Relaxed structures: P63/m PrBr3(10-10) on P-3m1 CaMg2As2(10-11)

2 cells of PrBr3(10-10) on 2 of CaMg2As2(10-11), with [0001] along [1-210]; the film is strained by +1.2% and −2.4% in the plane and +1.2% along its normal. The learned potential PET-MAD placed the film on the substrate, for up to three pairs of terminations. DFT then relaxed up to 6 Å on each side of the interface, with the rest of the substrate held and the rest of the film rigid, and the same atoms of each slab alone.

The interface (24 As, 36 Br, 12 Ca, 24 Mg and 12 Pr atoms), relaxed in r2SCAN+rVV10:
108
Lattice="4.3354 0 0 0 16.0619 0 0 0 53.76" pbc="T T F"
Mg 2.166 3.81 6.968
Mg 4.334 11.841 6.968
As 4.335 5.143 7.4
As 2.167 13.174 7.4
Ca 2.167 7.335 7.767
Ca 4.335 15.366 7.767
As 2.166 1.392 7.946
As 4.334 9.423 7.946
Mg 4.334 2.651 8.763
Mg 2.167 10.682 8.763
Mg 4.335 5.541 10.019
Mg 2.167 13.572 10.019
As 2.166 6.877 10.745
As 4.334 14.908 10.745
Ca 2.167 1.017 11.028
Ca 0 9.048 11.028
As 4.335 3.16 11.342
As 2.167 11.191 11.342
Mg 2.168 4.477 12.028
Mg 0 12.508 12.028
Mg 2.168 7.329 13.351
Mg 0 15.36 13.351
As 2.168 0.606 14.075
As 0 8.637 14.075
Ca 0 2.765 14.349
Ca 2.168 10.796 14.349
As 2.168 4.924 14.623
As 0 12.955 14.623
Mg 0 6.232 15.347
Mg 2.168 14.263 15.347
Mg 2.168 1.053 16.67
Mg 0 9.084 16.67
As 0 2.362 17.394
As 2.168 10.393 17.394
Ca 2.168 4.52 17.668
Ca 0 12.551 17.668
As 0 6.679 17.942
As 2.168 14.71 17.942
Mg 2.168 7.988 18.666
Mg 0 16.019 18.666
Mg 0 2.808 19.989
Mg 2.168 10.839 19.989
As 2.161 4.118 20.708
As 0.007 12.149 20.708
Ca 4.323 6.267 21.009
Ca 2.181 14.298 21.009
As 4.307 0.427 21.271
As 2.197 8.458 21.271
Mg 2.125 1.754 22.031
Mg 0.043 9.785 22.031
Mg 2.079 4.64 23.298
Mg 0.091 12.671 23.298
As 4.282 5.917 24.057
As 2.224 13.948 24.057
Ca 2.178 8.007 24.205
Ca 4.327 16.038 24.205
As 1.994 2.211 24.7
As 0.176 10.243 24.7
Mg 4.174 3.583 25.21
Mg 2.332 11.614 25.209
Br 3.002 7.85 27.015
Br 3.504 15.88 27.015
Br 3.447 3.37 28.079
Br 3.06 11.402 28.079
Pr 1.291 1.226 28.462
Pr 0.88 9.258 28.461
Br 1.026 6.116 29.036
Br 1.147 14.147 29.035
Br 3.359 0.49 30.532
Br 3.148 8.521 30.532
Pr 3.25 5.361 30.967
Pr 3.259 13.391 30.967
Br 1.146 3.221 31.059
Br 1.027 11.252 31.059
Br 1.087 6.633 32.658
Br 1.087 14.664 32.658
Br 3.253 4.036 33.856
Br 3.253 12.067 33.856
Br 3.257 7.475 35.325
Br 3.257 15.506 35.325
Pr 1.085 5.339 35.568
Pr 1.085 13.37 35.568
Br 1.088 2.163 35.935
Br 1.088 10.194 35.935
Br 3.253 4.491 37.529
Br 3.253 12.522 37.529
Pr 3.254 1.316 37.901
Pr 3.254 9.347 37.901
Br 1.084 7.208 38.144
Br 1.084 15.239 38.144
Br 1.087 2.617 39.612
Br 1.087 10.648 39.612
Br 3.253 0.021 40.81
Br 3.253 8.052 40.81
Br 3.257 3.397 42.322
Br 3.257 11.428 42.322
Pr 1.085 1.277 42.561
Pr 1.085 9.308 42.561
Br 1.081 6.151 42.859
Br 1.081 14.182 42.859
Br 3.256 0.415 44.544
Br 3.256 8.446 44.544
Pr 3.251 5.336 44.862
Pr 3.251 13.367 44.862
Br 1.081 3.16 45.189
Br 1.081 11.191 45.189
Br 1.084 6.295 46.696
Br 1.084 14.326 46.696

The strained slab of P63/m PrBr3(10-10) alone (36 Br and 12 Pr atoms), relaxed in r2SCAN+rVV10:
48
Lattice="4.3354 0 0 0 16.0619 0 0 0 33.6" pbc="T T F"
Br 3.256 0.427 6.91
Br 3.257 8.462 6.907
Br 3.256 3.543 8.384
Br 3.256 11.577 8.383
Pr 1.088 1.374 8.741
Pr 1.089 9.408 8.739
Br 1.088 6.308 9.012
Br 1.088 14.336 9.012
Br 3.256 0.555 10.711
Br 3.257 8.586 10.709
Pr 3.256 5.435 10.978
Pr 3.255 13.465 10.979
Br 1.088 3.32 11.217
Br 1.088 11.351 11.219
Br 1.087 6.681 12.724
Br 1.087 14.712 12.724
Br 3.253 4.084 13.921
Br 3.253 12.115 13.921
Br 3.257 7.523 15.39
Br 3.257 15.554 15.39
Pr 1.086 5.387 15.633
Pr 1.086 13.418 15.633
Br 1.089 2.211 16
Br 1.089 10.242 16
Br 3.253 4.539 17.594
Br 3.253 12.57 17.594
Pr 3.255 1.364 17.966
Pr 3.255 9.395 17.966
Br 1.085 7.256 18.21
Br 1.085 15.287 18.21
Br 1.087 2.665 19.678
Br 1.087 10.696 19.678
Br 3.253 0.069 20.875
Br 3.253 8.1 20.875
Br 3.258 3.445 22.387
Br 3.258 11.476 22.387
Pr 1.086 1.325 22.626
Pr 1.086 9.356 22.626
Br 1.082 6.199 22.924
Br 1.082 14.23 22.924
Br 3.256 0.463 24.609
Br 3.256 8.494 24.609
Pr 3.252 5.384 24.927
Pr 3.252 13.415 24.927
Br 1.082 3.208 25.254
Br 1.082 11.239 25.254
Br 1.085 6.343 26.762
Br 1.085 14.374 26.762
